Relaxed point defects in La4Cu4O4SeS3 (P4mm)

Each is one defect in a periodic cell, named by the atoms that it adds and removes. Nearby atoms may have rearranged, and its site needn't be the most stable one. Unless it was free, the lattice is the bulk crystal's, which may come from another functional.

O in place of one Cu atom (Cu15La16O17S12Se4, charge -3), loosely relaxed in r2SCAN:
64
Lattice="-11.3236 0 0 0 -11.3236 0 -5.6618 -5.6618 8.5961" pbc="T T T"
O -9.969 -9.957 1.09
O -7.092 -9.932 1.165
O -1.442 -9.92 1.234
O -9.945 -7.075 1.163
O -7.1 -7.084 1.216
O -1.427 -7.07 1.228
O -1.416 -4.273 1.214
O -9.937 -1.432 1.237
O -7.082 -1.416 1.235
O -4.294 -1.396 1.235
O -1.432 -1.413 1.217
O -4.298 -9.899 1.285
O -4.291 -7.083 1.273
O -9.914 -4.287 1.28
O -7.093 -4.277 1.279
O -4.301 -4.283 1.272
La -8.546 -11.329 2.447
La -2.853 -11.336 2.481
La -11.341 -8.527 2.452
La -5.727 -8.515 2.501
La -8.534 -5.71 2.507
La -2.83 -5.66 2.481
La -11.356 -2.839 2.472
La -5.682 -2.814 2.494
S -8.657 -8.636 3.699
S -2.832 -8.505 4.082
S -8.515 -2.826 4.107
S -2.866 -2.836 4.094
Se -11.382 -11.376 4.159
Se -5.684 -11.3 4.215
Se -5.679 -5.655 4.181
Se -11.361 -5.643 4.18
Cu -8.014 -9.987 5.45
Cu -12.785 -9.871 5.539
Cu -9.927 -8.162 5.503
Cu -12.777 -7.201 5.523
Cu -12.829 -12.835 5.579
Cu -9.888 -12.815 5.559
Cu -7.172 -12.822 5.578
Cu -4.181 -12.786 5.567
Cu -4.081 -9.915 5.586
Cu -4.122 -7.164 5.597
Cu -6.831 -7.031 5.639
Cu -12.821 -4.158 5.588
Cu -9.911 -4.158 5.586
Cu -7.189 -4.18 5.613
Cu -4.156 -4.153 5.595
O -8.12 -8.194 6.415
S -11.39 -14.141 6.938
S -5.633 -14.148 6.891
S -14.125 -11.392 6.936
S -14.151 -5.641 6.887
S -8.533 -11.52 6.99
S -5.276 -8.564 7.042
S -11.511 -8.518 6.994
S -8.574 -5.314 7.069
La -5.67 -11.307 8.52
La -8.517 -8.498 8.534
La -11.313 -5.657 8.526
La -5.713 -5.704 8.509
La -14.178 -14.166 8.555
La -8.537 -14.156 8.581
La -11.341 -11.337 8.569
La -14.158 -8.521 8.592

O in place of one Cu atom (Cu15La16O17S12Se4, charge -2, atomic moments summing to 0.9 μB), loosely relaxed in r2SCAN:
64
Lattice="-11.3236 0 0 0 -11.3236 0 -5.6618 -5.6618 8.5961" pbc="T T T"
La -2.868 -2.843 0.016
O -9.958 -9.941 1.107
O -9.953 -7.068 1.144
O -7.091 -9.932 1.155
O -1.445 -9.918 1.235
O -7.103 -7.082 1.184
O -4.287 -7.09 1.248
O -1.436 -7.075 1.214
O -9.929 -4.271 1.244
O -1.43 -4.272 1.234
O -9.932 -1.428 1.247
O -7.088 -1.42 1.228
O -1.439 -1.412 1.246
O -4.286 -9.911 1.252
O -7.099 -4.27 1.256
O -4.307 -4.283 1.278
O -4.305 -1.396 1.269
La -8.543 -11.326 2.441
La -11.348 -8.511 2.443
La -2.851 -11.324 2.49
La -5.721 -8.507 2.465
La -8.542 -5.699 2.471
La -2.846 -5.682 2.484
La -11.354 -2.84 2.484
La -5.705 -2.833 2.503
S -8.637 -8.617 3.688
S -2.829 -8.492 4.087
S -8.514 -2.829 4.099
S -2.901 -2.84 4.117
Se -11.374 -11.366 4.161
Se -5.75 -11.239 4.242
Se -5.725 -5.71 4.197
Se -11.354 -5.64 4.177
Cu -7.746 -10.023 5.389
Cu -12.791 -9.861 5.536
Cu -9.904 -8.308 5.492
Cu -12.756 -7.177 5.532
Cu -12.825 -12.83 5.583
Cu -9.887 -12.809 5.565
Cu -7.18 -12.831 5.585
Cu -4.205 -12.782 5.554
Cu -4.13 -9.836 5.599
Cu -4.062 -7.082 5.587
Cu -12.823 -4.151 5.578
Cu -9.883 -4.168 5.592
Cu -4.19 -4.218 5.591
Cu -7.151 -4.131 5.597
Cu -6.954 -6.969 5.917
O -8.157 -8.387 6.395
S -11.36 -14.156 6.92
S -5.633 -14.156 6.893
S -14.162 -11.357 6.899
S -14.125 -5.623 6.916
S -8.529 -11.518 6.986
S -11.495 -8.514 6.991
S -5.325 -8.434 7.004
S -8.499 -5.428 6.984
La -14.179 -14.162 8.538
La -5.692 -11.306 8.52
La -11.321 -5.67 8.53
La -5.697 -5.691 8.546
La -8.526 -14.167 8.571
La -11.34 -11.337 8.553
La -14.169 -8.51 8.58

S in place of one La atom (Cu16La15O16S13Se4, charge +1), loosely relaxed in r2SCAN:
64
Lattice="-11.3236 0 0 0 -11.3236 0 -5.6618 -5.6618 8.5961" pbc="T T T"
O -7.013 -9.803 1.063
O -7.026 -1.516 1.072
O -1.318 -9.904 1.181
O -9.934 -7.138 1.222
O -7.098 -7.056 1.227
O -7.099 -4.271 1.225
O -9.932 -4.189 1.227
O -1.319 -1.421 1.184
O -4.198 -9.912 1.255
O -4.258 -7.088 1.253
O -1.426 -7.066 1.257
O -1.427 -4.26 1.26
O -4.261 -4.24 1.257
O -4.201 -1.414 1.255
O -9.811 -10.125 1.408
O -9.817 -1.197 1.403
S -9.289 -11.324 2.221
La -2.816 -11.322 2.464
La -5.735 -8.557 2.487
La -11.385 -8.406 2.545
La -8.481 -5.665 2.496
La -2.902 -5.663 2.522
La -11.383 -2.915 2.542
La -5.736 -2.761 2.482
Se -11.136 -11.316 4.086
S -2.78 -8.539 4.149
Se -5.658 -11.316 4.176
S -8.517 -8.439 4.157
Se -11.36 -5.663 4.181
Se -5.657 -5.664 4.224
S -8.523 -2.886 4.151
S -2.774 -2.793 4.152
Cu -7.197 -12.789 5.545
Cu -7.217 -9.881 5.515
Cu -12.743 -12.83 5.594
Cu -9.868 -12.834 5.56
Cu -4.215 -12.778 5.561
Cu -4.205 -9.895 5.617
Cu -12.748 -9.818 5.606
Cu -9.856 -9.823 5.581
Cu -7.14 -7.207 5.614
Cu -4.173 -7.237 5.577
Cu -12.849 -7.114 5.64
Cu -9.819 -7.088 5.581
Cu -12.852 -4.225 5.629
Cu -9.817 -4.248 5.593
Cu -7.166 -4.148 5.588
Cu -4.165 -4.119 5.589
S -14.013 -11.338 6.836
S -11.292 -14.155 6.875
S -5.641 -14.158 6.935
S -8.492 -11.332 6.923
S -11.289 -8.5 6.884
S -14.213 -5.672 6.935
S -5.635 -8.506 6.952
S -8.485 -5.675 6.957
La -5.852 -5.667 8.342
La -14.064 -14.139 8.551
La -8.518 -14.139 8.586
La -11.306 -11.33 8.593
La -5.684 -11.323 8.556
La -14.064 -8.519 8.552
La -8.52 -8.514 8.593
La -11.354 -5.667 8.583

S in place of one La atom (Cu16La15O16S13Se4, charge -1), loosely relaxed in r2SCAN:
64
Lattice="-11.3236 0 0 0 -11.3236 0 -5.6618 -5.6618 8.5961" pbc="T T T"
S -8.495 -8.096 0.79
O -4.202 -9.901 1.214
O -1.465 -9.902 1.212
O -9.764 -7.089 1.168
O -7.229 -7.082 1.16
O -4.308 -7.071 1.19
O -1.363 -7.072 1.194
O -9.911 -4.299 1.25
O -7.077 -4.299 1.243
O -4.251 -4.251 1.169
O -1.416 -4.252 1.169
O -9.909 -1.478 1.185
O -7.079 -1.481 1.184
O -4.246 -1.417 1.208
O -1.423 -1.417 1.206
O -10.102 -10.055 1.371
O -6.884 -10.06 1.37
La -8.497 -11.296 2.418
La -2.838 -5.659 2.427
La -2.833 -11.334 2.469
La -11.358 -8.572 2.492
La -5.641 -8.57 2.491
La -11.349 -2.816 2.453
La -5.648 -2.82 2.455
La -8.497 -5.503 2.625
S -2.829 -8.484 4.049
S -2.839 -2.854 4.114
S -8.498 -2.823 4.059
Se -11.341 -11.344 4.203
Se -5.651 -11.345 4.198
S -8.496 -8.466 4.153
Se -11.323 -5.675 4.152
Se -5.668 -5.672 4.155
Cu -9.818 -12.828 5.577
Cu -7.171 -12.835 5.582
Cu -4.158 -12.829 5.623
Cu -9.83 -9.853 5.59
Cu -12.826 -9.816 5.571
Cu -7.162 -9.823 5.57
Cu -4.149 -9.815 5.576
Cu -12.831 -7.169 5.581
Cu -9.848 -7.151 5.58
Cu -4.157 -7.166 5.574
Cu -7.117 -7.144 5.612
Cu -12.829 -4.161 5.618
Cu -9.821 -4.152 5.579
Cu -7.164 -4.159 5.575
Cu -12.881 -12.878 5.677
Cu -4.113 -4.113 5.702
S -11.273 -14.164 6.877
S -5.719 -14.163 6.88
S -14.15 -11.264 6.878
S -8.485 -11.331 6.893
S -11.323 -8.512 6.891
S -5.649 -8.517 6.891
S -14.151 -5.724 6.877
S -8.492 -5.659 6.884
La -8.495 -14.167 8.546
La -11.34 -11.322 8.482
La -5.645 -11.326 8.488
La -14.156 -8.516 8.549
La -8.496 -8.47 8.545
La -11.357 -5.629 8.537
La -5.627 -5.627 8.543

S in place of one La atom (Cu16La15O16S13Se4, charge -3), loosely relaxed in r2SCAN:
64
Lattice="-11.3236 0 0 0 -11.3236 0 -5.6618 -5.6618 8.5961" pbc="T T T"
La -11.327 -5.571 0.032
La -8.547 -2.774 0.068
La -2.782 -2.778 0.068
O -7.083 -9.937 1.152
O -4.25 -9.937 1.152
O -9.92 -7.066 1.191
O -7.108 -7.12 1.165
O -4.225 -7.122 1.163
O -1.411 -7.066 1.192
O -9.899 -4.264 1.311
O -7.077 -4.267 1.285
O -4.254 -4.271 1.287
O -1.432 -4.266 1.314
O -7.048 -1.451 1.301
O -4.281 -1.452 1.295
O -9.801 -9.797 1.415
O -1.53 -9.795 1.41
O -9.798 -1.54 1.473
O -1.533 -1.54 1.473
La -5.668 -8.536 2.377
La -8.545 -11.303 2.488
La -2.787 -11.302 2.481
La -11.329 -8.538 2.481
La -8.494 -5.726 2.468
La -2.843 -5.727 2.469
La -5.666 -2.854 2.552
La -11.329 -2.773 2.557
Se -5.668 -11.203 4.1
Se -5.664 -5.863 4.072
Se -11.33 -5.688 4.121
Se -11.329 -11.355 4.226
S -8.513 -8.5 4.175
S -2.817 -8.508 4.166
S -8.372 -2.945 4.338
S -2.943 -2.949 4.325
Cu -3.932 -12.523 5.446
Cu -7.383 -12.513 5.487
Cu -7.305 -4.658 5.543
Cu -4.016 -4.657 5.543
Cu -9.9 -12.899 5.602
Cu -12.766 -9.811 5.625
Cu -9.891 -9.819 5.617
Cu -12.693 -7.238 5.598
Cu -9.987 -7.244 5.594
Cu -4.174 -7.237 5.626
Cu -12.749 -4.259 5.637
Cu -12.743 -12.879 5.651
Cu -7.186 -9.855 5.656
Cu -4.141 -9.861 5.66
Cu -7.138 -7.238 5.651
Cu -9.898 -4.282 5.656
S -5.645 -13.356 6.704
S -11.317 -14.212 6.955
S -14.051 -11.258 6.973
S -8.605 -11.248 6.983
S -11.328 -8.566 7.026
S -5.653 -8.56 6.965
S -13.968 -5.856 6.966
S -8.675 -5.87 6.957
S -5.668 -15.374 7.095
La -14.274 -14.262 8.553
La -8.384 -14.259 8.551
La -11.326 -11.324 8.578
La -11.327 -5.736 8.568

S in place of one La atom (Cu16La15O16S13Se4, charge -5), loosely relaxed in r2SCAN:
64
Lattice="-11.3236 0 0 0 -11.3236 0 -5.6618 -5.6618 8.5961" pbc="T T T"
La -5.68 -11.339 0.032
La -5.692 -5.743 0.037
La -2.906 -8.509 0.099
O -9.865 -4.286 1.099
O -1.351 -4.295 1.114
O -9.859 -1.433 1.136
O -1.335 -1.4 1.095
O -1.397 -9.922 1.226
O -1.408 -7.076 1.234
O -4.2 -1.452 1.237
O -4.23 -9.975 1.337
O -4.204 -4.258 1.259
O -7.018 -4.249 1.27
O -7.008 -1.485 1.305
O -6.946 -10.047 1.42
O -4.231 -7.056 1.354
O -10.006 -6.986 1.426
O -6.953 -6.993 1.44
O -10.005 -10.042 1.468
La -11.276 -2.861 2.332
La -2.737 -11.381 2.471
La -8.48 -11.316 2.474
La -11.272 -8.489 2.507
La -5.721 -8.529 2.539
La -8.506 -5.714 2.471
La -2.746 -5.634 2.482
La -5.599 -2.852 2.524
S -2.617 -2.738 3.903
S -8.607 -2.864 4.002
S -8.465 -8.498 4.15
S -2.751 -8.506 4.067
Se -11.302 -11.317 4.169
Se -11.311 -5.654 4.167
Se -5.555 -11.412 4.293
Se -5.536 -5.631 4.288
Cu -7.523 -12.446 5.401
Cu -12.624 -12.98 5.519
Cu -9.997 -12.938 5.457
Cu -3.826 -12.791 5.527
Cu -12.672 -7.179 5.543
Cu -7.434 -4.434 5.452
Cu -7.169 -9.866 5.597
Cu -9.907 -9.753 5.579
Cu -4.064 -9.807 5.602
Cu -12.66 -9.714 5.573
Cu -9.918 -7.16 5.585
Cu -7.165 -7.162 5.602
Cu -4.034 -7.18 5.622
Cu -9.931 -4.242 5.591
Cu -4.92 -3.872 5.743
S -6.687 -14.031 6.751
S -5.625 -8.518 6.848
Cu -13.202 -15.038 6.907
S -8.653 -11.183 6.944
S -13.938 -11.123 6.871
S -11.15 -14.213 7.03
S -11.245 -8.493 7.02
S -13.927 -5.964 7.005
S -8.554 -5.806 6.951
S -15.137 -14.173 7.373
La -16.826 -16.822 8.524
La -16.838 -11.559 8.475
La -14.067 -8.516 8.553
La -8.456 -8.525 8.554

S in place of one La atom (Cu16La15O16S13Se4, charge -4, atomic moments summing to 0.8 μB), loosely relaxed in r2SCAN:
64
Lattice="-11.3236 0 0 0 -11.3236 0 -5.6618 -5.6618 8.5961" pbc="T T T"
La -5.714 -11.311 0.018
La -2.903 -8.525 0.045
La -5.712 -5.737 0.051
O -9.878 -4.264 1.137
O -1.37 -4.294 1.138
O -1.368 -1.417 1.139
O -1.433 -9.933 1.221
O -1.426 -7.092 1.196
O -9.88 -1.452 1.164
O -4.221 -1.445 1.231
O -4.232 -9.956 1.288
O -4.225 -7.077 1.309
O -4.21 -4.261 1.259
O -7.033 -4.234 1.277
O -7.032 -1.47 1.281
O -10.029 -10.047 1.44
O -6.954 -10.049 1.429
O -10.026 -6.966 1.451
O -6.956 -6.973 1.466
La -11.297 -2.864 2.374
La -2.78 -11.369 2.464
La -8.496 -11.313 2.466
La -11.292 -8.495 2.49
La -5.712 -8.526 2.515
La -8.512 -5.7 2.489
La -2.76 -5.66 2.467
La -5.621 -2.839 2.501
S -2.651 -2.76 3.986
S -2.768 -8.513 4.053
S -8.593 -2.865 4.056
Se -11.273 -11.325 4.16
S -8.451 -8.498 4.166
Se -11.309 -5.654 4.18
Se -5.585 -11.426 4.308
Se -5.523 -5.603 4.31
Cu -7.452 -4.436 5.443
Cu -12.581 -12.89 5.514
Cu -7.406 -12.599 5.505
Cu -3.765 -12.597 5.548
Cu -12.598 -9.683 5.522
Cu -12.676 -7.183 5.535
Cu -9.932 -12.918 5.571
Cu -7.178 -9.909 5.598
Cu -9.853 -9.801 5.597
Cu -4.068 -9.819 5.59
Cu -9.906 -7.165 5.585
Cu -4.077 -7.241 5.589
Cu -7.152 -7.145 5.629
Cu -9.966 -4.223 5.642
Cu -4.655 -3.852 5.762
Cu -13.389 -15.109 6.443
S -6.448 -14.206 6.806
S -8.63 -11.289 6.95
S -13.888 -11.04 6.877
S -5.658 -8.543 6.859
S -11.287 -14.22 7.002
S -11.22 -8.495 7.006
S -13.995 -5.961 6.954
S -8.573 -5.783 6.957
S -15.066 -13.991 7.399
La -16.849 -11.497 8.526
La -16.88 -16.887 8.568
La -14.082 -8.512 8.558
La -8.472 -8.521 8.567

Se in place of one La atom (Cu16La15O16S12Se5, charge +1), loosely relaxed in r2SCAN:
64
Lattice="-11.3236 0 0 0 -11.3236 0 -5.6618 -5.6618 8.5961" pbc="T T T"
Se -8.51 -8.494 0.589
O -4.319 -9.906 1.224
O -1.384 -9.907 1.22
O -9.756 -9.736 1.228
O -7.266 -9.735 1.235
O -9.754 -7.251 1.229
O -7.267 -7.249 1.231
O -4.321 -7.078 1.22
O -1.382 -7.079 1.224
O -9.926 -4.301 1.221
O -7.097 -4.3 1.222
O -4.281 -4.262 1.154
O -1.422 -4.263 1.154
O -9.929 -1.36 1.221
O -7.097 -1.361 1.227
O -4.281 -1.403 1.153
O -1.421 -1.403 1.153
La -2.852 -11.353 2.437
La -2.855 -5.63 2.439
La -11.377 -2.83 2.436
La -5.653 -2.83 2.442
La -8.514 -11.388 2.574
La -11.413 -8.493 2.57
La -5.613 -8.489 2.579
La -8.513 -5.594 2.574
S -2.837 -8.492 4.077
S -8.505 -2.833 4.078
S -2.841 -2.836 4.095
Se -11.336 -11.318 4.157
Se -5.682 -11.309 4.155
S -8.521 -8.498 4.17
Se -11.335 -5.665 4.152
Se -5.682 -5.668 4.161
Cu -12.86 -12.839 5.649
Cu -9.835 -12.831 5.586
Cu -7.165 -12.827 5.605
Cu -4.152 -12.837 5.622
Cu -12.837 -9.822 5.594
Cu -9.864 -9.849 5.631
Cu -7.165 -9.833 5.596
Cu -4.164 -9.823 5.605
Cu -12.831 -7.164 5.602
Cu -7.163 -7.153 5.61
Cu -4.16 -7.161 5.586
Cu -9.865 -7.145 5.596
Cu -9.837 -4.168 5.598
Cu -7.172 -4.153 5.592
Cu -12.857 -4.134 5.614
Cu -4.146 -4.127 5.66
S -11.3 -14.16 6.884
S -5.705 -14.154 6.892
S -14.166 -11.288 6.89
S -8.5 -11.346 6.911
S -11.35 -8.492 6.923
S -5.654 -8.495 6.908
S -14.162 -5.697 6.887
S -8.507 -5.655 6.91
La -11.374 -11.357 8.5
La -5.65 -11.358 8.504
La -8.51 -8.495 8.516
La -11.375 -5.631 8.503
La -5.652 -5.631 8.502
La -8.51 -14.156 8.568
La -14.169 -8.49 8.574

Se in place of one La atom (Cu16La15O16S12Se5, charge -1), loosely relaxed in r2SCAN:
64
Lattice="-11.3236 0 0 0 -11.3236 0 -5.6618 -5.6618 8.5961" pbc="T T T"
Se -8.519 -8.457 0.957
O -7.01 -9.976 1.236
O -9.969 -9.944 1.223
O -4.242 -9.911 1.205
O -1.417 -9.912 1.208
O -9.926 -7.059 1.208
O -4.259 -7.081 1.201
O -1.402 -7.081 1.207
O -7.058 -7.032 1.216
O -9.909 -4.265 1.209
O -7.08 -4.255 1.209
O -4.252 -4.255 1.169
O -1.413 -4.255 1.168
O -9.91 -1.413 1.201
O -7.08 -1.424 1.203
O -4.25 -1.418 1.174
O -1.413 -1.416 1.172
La -2.836 -11.339 2.442
La -2.837 -5.651 2.435
La -11.341 -2.83 2.436
La -5.653 -2.831 2.44
La -8.491 -11.352 2.476
La -11.38 -8.506 2.503
La -5.634 -8.505 2.481
La -8.49 -5.606 2.51
S -2.83 -8.492 4.058
S -8.495 -2.832 4.058
S -2.829 -2.838 4.098
Se -11.335 -11.332 4.17
Se -5.66 -11.326 4.16
Se -11.324 -5.662 4.154
Se -5.658 -5.655 4.166
S -8.497 -8.491 4.281
Cu -9.822 -12.83 5.578
Cu -7.166 -12.831 5.59
Cu -4.153 -12.834 5.607
Cu -9.861 -9.867 5.647
Cu -7.13 -9.859 5.629
Cu -12.834 -9.818 5.58
Cu -4.154 -9.819 5.59
Cu -12.829 -7.168 5.589
Cu -4.156 -7.164 5.577
Cu -9.868 -7.122 5.623
Cu -7.119 -7.126 5.646
Cu -12.833 -4.154 5.606
Cu -9.818 -4.157 5.589
Cu -7.168 -4.153 5.579
Cu -12.874 -12.875 5.67
Cu -4.117 -4.119 5.667
S -11.275 -14.162 6.876
S -5.707 -14.157 6.876
S -8.485 -11.359 6.914
S -14.155 -11.279 6.876
S -11.349 -8.498 6.918
S -5.629 -8.503 6.913
S -14.15 -5.713 6.877
S -8.49 -5.639 6.917
La -8.494 -14.16 8.544
La -11.356 -11.355 8.489
La -5.636 -11.353 8.486
La -14.154 -8.497 8.544
La -8.496 -8.494 8.525
La -11.355 -5.635 8.496
La -5.635 -5.635 8.492

Se in place of one La atom (Cu16La15O16S12Se5, charge -3), loosely relaxed in r2SCAN:
64
Lattice="-11.3236 0 0 0 -11.3236 0 -5.6618 -5.6618 8.5961" pbc="T T T"
La -2.85 -2.836 0.013
La -5.722 -11.29 0.07
La -2.941 -8.498 0.061
La -5.72 -5.712 0.073
O -1.439 -9.913 1.183
O -1.442 -7.081 1.185
O -1.389 -4.262 1.184
O -9.891 -4.232 1.164
O -9.89 -1.44 1.168
O -1.389 -1.408 1.186
O -4.244 -9.934 1.327
O -4.242 -7.062 1.332
O -7.056 -4.212 1.296
O -4.231 -4.239 1.31
O -7.057 -1.461 1.302
O -4.234 -1.433 1.307
O -10.037 -10.05 1.43
O -10.041 -6.944 1.429
O -6.969 -10.031 1.458
O -6.971 -6.966 1.459
La -11.293 -2.834 2.41
La -8.515 -11.292 2.489
La -2.781 -11.324 2.471
La -11.295 -8.495 2.457
La -5.734 -8.497 2.547
La -8.516 -5.701 2.482
La -2.782 -5.664 2.476
La -5.657 -2.834 2.56
S -2.76 -8.495 4.088
S -13.95 -2.83 4.095
S -8.635 -2.844 4.11
Se -11.313 -11.32 4.156
S -8.505 -8.487 4.168
Se -11.317 -5.661 4.16
Se -5.582 -11.376 4.311
Se -5.587 -5.611 4.31
Cu -3.753 -12.551 5.448
Cu -7.444 -4.525 5.434
Cu -7.407 -12.42 5.502
Cu -3.75 -4.439 5.459
Cu -9.915 -12.837 5.607
Cu -9.911 -9.811 5.592
Cu -7.211 -9.795 5.646
Cu -4.044 -9.786 5.627
Cu -12.651 -9.744 5.584
Cu -12.662 -7.215 5.58
Cu -9.914 -7.176 5.593
Cu -4.052 -7.181 5.599
Cu -9.945 -4.178 5.65
Cu -12.603 -4.13 5.63
Cu -12.595 -12.794 5.661
Cu -7.208 -7.136 5.659
S -6.551 -14.17 6.667
S -13.949 -11.137 6.929
S -5.645 -8.496 6.87
S -13.96 -5.857 6.941
S -11.284 -14.152 7.045
S -8.653 -11.224 6.988
S -11.262 -8.493 7.023
S -8.636 -5.764 6.983
Se -15.712 -14.15 7.191
La -16.896 -16.916 8.562
La -16.9 -11.402 8.561
La -14.096 -8.495 8.574

Se in place of one La atom (Cu16La15O16S12Se5, charge -5), loosely relaxed in r2SCAN:
64
Lattice="-11.3236 0 0 0 -11.3236 0 -5.6618 -5.6618 8.5961" pbc="T T T"
La -8.538 -2.805 0.043
La -2.795 -2.801 0.029
La -11.324 -5.583 0.074
O -7.109 -9.958 1.1
O -4.237 -9.96 1.106
O -4.215 -7.153 1.114
O -7.124 -7.147 1.123
O -4.257 -4.292 1.245
O -9.908 -7.084 1.261
O -1.424 -7.082 1.251
O -9.869 -4.261 1.335
O -7.079 -4.296 1.254
O -1.467 -4.257 1.321
O -7.053 -1.482 1.271
O -4.281 -1.478 1.269
O -9.826 -9.812 1.439
O -1.519 -9.807 1.433
O -9.802 -1.547 1.434
O -1.541 -1.542 1.431
La -5.673 -8.555 2.316
La -8.534 -11.312 2.468
La -2.806 -11.309 2.47
La -11.335 -8.545 2.541
La -8.47 -5.752 2.493
La -2.871 -5.751 2.475
La -5.666 -2.884 2.502
La -11.338 -2.776 2.525
Se -5.676 -11.237 4.011
Se -5.655 -5.896 3.958
S -8.536 -8.575 4.137
S -2.805 -8.56 4.138
Se -11.339 -5.648 4.102
Se -11.342 -11.401 4.204
S -8.401 -2.921 4.24
S -2.939 -2.921 4.253
Cu -4 -12.517 5.441
Cu -7.291 -12.564 5.495
Cu -12.632 -7.33 5.482
Cu -10.019 -7.338 5.46
Cu -9.847 -12.852 5.625
Cu -12.788 -9.864 5.621
Cu -9.865 -9.887 5.611
Cu -7.189 -9.817 5.566
Cu -4.134 -9.803 5.577
Cu -4.244 -4.249 5.553
Cu -6.971 -3.966 5.634
Cu -12.792 -12.871 5.662
Cu -12.876 -4.213 5.656
Cu -9.763 -4.208 5.663
Cu -4.437 -6.818 6.099
Cu -6.864 -6.738 6.207
S -5.621 -13.25 6.845
S -11.319 -14.213 6.904
S -5.666 -8.702 6.933
S -13.802 -5.944 6.885
S -8.88 -5.948 6.881
S -14.043 -11.283 6.966
S -8.604 -11.297 6.969
S -11.322 -8.649 7.009
Se -5.665 -4.925 7.372
La -14.38 -14.281 8.52
La -8.299 -14.272 8.529
La -11.334 -5.76 8.529
La -11.33 -11.366 8.551

Se in place of one La atom (Cu16La15O16S12Se5, charge -4, atomic moments summing to 0.7 μB), loosely relaxed in r2SCAN:
64
Lattice="-11.3236 0 0 0 -11.3236 0 -5.6618 -5.6618 8.5961" pbc="T T T"
La -2.929 -8.496 0.049
La -5.733 -11.282 0.055
La -5.733 -5.712 0.056
O -1.387 -4.271 1.138
O -9.892 -4.249 1.123
O -9.892 -1.416 1.124
O -1.387 -1.393 1.139
O -1.445 -9.914 1.218
O -1.447 -7.076 1.22
O -4.258 -9.937 1.328
O -4.259 -7.053 1.331
O -7.057 -4.211 1.289
O -4.238 -4.236 1.284
O -7.055 -1.455 1.294
O -4.238 -1.431 1.282
O -10.051 -10.044 1.471
O -6.987 -10.024 1.452
O -6.988 -6.964 1.455
O -10.054 -6.944 1.473
La -11.297 -2.832 2.35
La -8.522 -11.301 2.494
La -2.784 -11.339 2.47
La -11.308 -8.493 2.501
La -8.523 -5.686 2.493
La -2.786 -5.643 2.47
La -5.653 -2.832 2.548
La -5.752 -8.494 2.552
S -2.777 -8.493 4.08
S -13.954 -2.829 4.056
S -8.636 -2.829 4.063
Se -11.332 -11.34 4.168
S -8.493 -8.496 4.185
Se -11.333 -5.638 4.168
Se -5.588 -11.403 4.299
Se -5.597 -5.588 4.305
Cu -3.833 -12.622 5.51
Cu -7.393 -12.513 5.523
Cu -7.431 -4.43 5.464
Cu -3.845 -4.38 5.528
Cu -9.921 -12.84 5.599
Cu -7.206 -9.857 5.647
Cu -9.91 -9.819 5.593
Cu -4.072 -9.806 5.602
Cu -12.648 -9.734 5.57
Cu -12.647 -7.239 5.566
Cu -9.914 -7.171 5.588
Cu -4.07 -7.175 5.591
Cu -9.941 -4.153 5.626
Cu -12.656 -12.831 5.698
Cu -7.206 -7.123 5.662
Cu -12.675 -4.122 5.656
S -6.533 -14.166 6.805
S -13.942 -11.085 6.911
S -5.652 -8.501 6.854
S -13.945 -5.906 6.917
S -11.272 -14.158 7.044
S -8.649 -11.237 6.978
S -11.246 -8.494 7.023
S -8.639 -5.753 6.964
Se -15.267 -14.15 7.366
La -16.88 -16.813 8.511
La -16.884 -11.499 8.514
La -14.098 -8.493 8.555
La -8.505 -8.496 8.579

Se in place of one Cu atom (Cu15La16O16S12Se5, charge +1), loosely relaxed in r2SCAN:
64
Lattice="-11.3236 0 0 0 -11.3236 0 -5.6618 -5.6618 8.5961" pbc="T T T"
La -11.322 -0.003 0.004
La -2.774 -2.783 0.075
O -4.244 -7.077 1.149
O -7.077 -4.242 1.147
O -4.246 -9.913 1.229
O -7.065 -7.066 1.182
O -1.41 -7.103 1.225
O -4.255 -4.258 1.157
O -9.912 -4.245 1.232
O -7.102 -1.413 1.226
O -4.259 -1.402 1.248
O -9.91 -9.914 1.268
O -7.09 -9.905 1.253
O -1.415 -9.916 1.254
O -9.905 -7.092 1.254
O -1.401 -4.259 1.255
O -9.916 -1.415 1.261
O -1.393 -1.396 1.292
La -5.632 -8.467 2.446
La -2.849 -5.676 2.443
La -8.467 -5.633 2.444
La -5.676 -2.845 2.442
La -8.505 -11.34 2.502
La -2.831 -11.318 2.534
La -11.343 -8.504 2.5
La -11.319 -2.828 2.543
S -2.896 -8.489 4.12
S -8.302 -8.311 4.082
Se -5.612 -5.604 4.107
S -8.487 -2.891 4.121
S -2.864 -2.867 4.115
Se -11.428 -11.415 4.208
Se -5.669 -11.328 4.16
Se -11.334 -5.662 4.154
Cu -7.024 -12.966 5.525
Cu -7.104 -9.853 5.537
Cu -9.835 -7.081 5.503
Cu -12.964 -7.023 5.522
Cu -12.872 -12.879 5.62
Cu -9.846 -12.889 5.552
Cu -4.18 -12.838 5.585
Cu -12.904 -9.845 5.569
Cu -4.208 -9.849 5.633
Cu -4.259 -7.159 5.579
Cu -6.982 -6.986 5.581
Cu -7.161 -4.256 5.585
Cu -12.837 -4.181 5.595
Cu -9.841 -4.205 5.631
Cu -4.169 -4.171 5.614
Se -9.533 -9.497 6.124
S -8.348 -11.574 6.836
S -11.585 -8.351 6.836
S -11.336 -14.202 6.922
S -5.652 -14.21 6.923
S -14.199 -11.352 6.924
S -5.689 -8.503 6.933
S -14.205 -5.662 6.922
S -8.496 -5.698 6.933
La -11.34 -11.346 8.504
La -11.343 -16.969 8.587
La -14.163 -14.165 8.59
La -8.478 -14.206 8.574
La -16.964 -11.344 8.588
La -14.207 -8.478 8.575
